Relaxed structures: GaSb/In0.25Al0.3125Ga0.4375As0.5625Sb0.4375 on GaSb(001)

Each layer is strained to the substrate's lattice, and an alloy is one quasirandom cell.

Bulk In0.25Al0.3125Ga0.4375As0.5625Sb0.4375, strained in its (001) plane (5 Al, 9 As, 7 Ga, 4 In and 7 Sb atoms), relaxed in r2SCAN+rVV10:
32
Lattice="8.6394 0 0 0 8.6394 0 0 0 11.6318" pbc="T T T"
Ga 4.385 8.601 0.522
Ga 4.464 4.348 0.628
Ga 8.598 8.623 0.693
Al 8.471 4.334 0.826
Sb 2.205 8.617 2.017
Sb 2.206 4.337 2.055
As 6.414 4.348 2.234
Sb 6.45 8.613 2.198
Al 6.383 2.261 3.626
In 2.264 2.139 3.729
Ga 6.455 6.396 3.687
In 2.149 6.495 3.804
As 4.452 6.549 5.118
As 4.461 2.089 5.156
Sb 8.526 2.19 5.222
As 8.48 6.444 5.196
Ga 4.481 8.613 6.486
In 4.373 4.345 6.572
Al 8.468 8.517 6.586
Al 8.582 4.439 6.69
Sb 2.206 8.536 7.886
As 2.105 4.439 7.957
As 6.431 8.62 8.022
As 6.531 4.338 8.098
Al 6.393 2.153 9.348
In 2.246 2.254 9.437
Ga 6.39 6.489 9.383
Ga 2.266 6.395 9.451
As 4.369 6.441 10.819
Sb 8.609 6.458 10.85
As 4.461 2.187 10.893
Sb 8.514 2.179 10.918

A superlattice of the two layers (7 Al, 13 As, 35 Ga, 6 In and 35 Sb atoms), relaxed in r2SCAN:
96
Lattice="8.6394 0 0 0 8.6394 0 0 0 35.7851" pbc="T T T"
Ga 4.375 4.327 0.803
Ga 8.611 4.413 0.817
Ga 8.585 8.538 0.78
Ga 4.393 8.632 0.76
Sb 2.172 8.617 2.232
Sb 2.174 4.339 2.28
Sb 6.489 4.337 2.372
Sb 6.484 8.618 2.363
Ga 2.159 2.146 3.774
Ga 2.186 6.491 3.815
Ga 6.494 2.157 3.853
Ga 6.466 6.479 3.894
Sb 4.307 2.156 5.339
Sb 0.025 2.155 5.351
Sb 0.024 6.483 5.355
Sb 4.306 6.483 5.391
Ga 0.01 0 6.881
Ga 4.314 0.011 6.89
Ga 0.012 4.319 6.877
Ga 4.313 4.307 6.886
Sb 2.16 0.003 8.413
Sb 6.484 0.004 8.402
Sb 2.16 4.315 8.415
Sb 6.484 4.315 8.404
Ga 2.159 2.157 9.935
Ga 6.483 2.155 9.938
Ga 2.16 6.481 9.93
Ga 6.481 6.483 9.933
Sb 0.007 2.153 11.459
Sb 4.314 2.154 11.458
Sb 0.006 6.485 11.46
Sb 4.314 6.485 11.457
Ga 0.015 0.002 12.997
Ga 4.3 0 12.997
Ga 0.006 4.316 12.972
Ga 4.312 4.319 12.971
Sb 6.477 0.003 14.487
Sb 2.158 4.316 14.508
Sb 6.477 4.314 14.472
Sb 2.157 0.002 14.564
Ga 6.469 2.163 16.001
Ga 6.487 6.472 15.981
Ga 2.159 2.188 16.083
Ga 2.149 6.449 16.068
Sb 4.36 6.453 17.531
Sb 4.355 2.177 17.581
Sb 8.591 2.192 17.559
Sb 8.593 6.447 17.56
Ga 8.587 0.001 19.014
Ga 4.366 8.608 19.039
Ga 4.438 4.343 19.129
Al 8.488 4.319 19.172
Sb 2.146 8.616 20.447
Sb 2.167 4.338 20.506
As 6.45 4.335 20.638
Sb 6.489 8.632 20.612
Al 6.406 2.265 22.054
Ga 6.484 6.399 22.092
In 2.231 2.132 22.164
In 2.114 6.502 22.238
As 4.453 6.553 23.505
As 4.457 2.092 23.553
As 8.47 6.444 23.645
Sb 8.519 2.194 23.675
Ga 4.483 8.614 24.889
In 4.373 4.35 24.973
Al 8.461 8.518 25.02
Al 8.579 4.442 25.128
Sb 2.206 8.538 26.3
As 2.108 4.44 26.377
As 6.423 8.621 26.437
As 6.523 4.338 26.516
Al 6.387 2.152 27.761
Ga 6.389 6.491 27.795
In 2.235 2.25 27.857
Ga 2.264 6.398 27.865
As 4.37 6.443 29.221
As 4.459 2.187 29.297
Sb 8.501 2.17 29.343
Sb 8.603 6.468 29.272
Ga 4.385 8.598 30.547
Ga 4.473 4.353 30.652
Ga 8.59 8.62 30.775
Al 8.454 4.336 30.864
Sb 2.208 4.339 32.044
Sb 2.23 8.618 32.065
As 6.403 4.357 32.284
Sb 6.414 8.609 32.26
In 2.311 2.169 33.736
Al 6.348 2.268 33.667
Ga 6.435 6.398 33.767
In 2.196 6.465 33.814
As 4.453 2.184 35.249
Sb 8.549 2.173 35.163
As 4.433 6.456 35.249
As 8.531 6.456 35.177
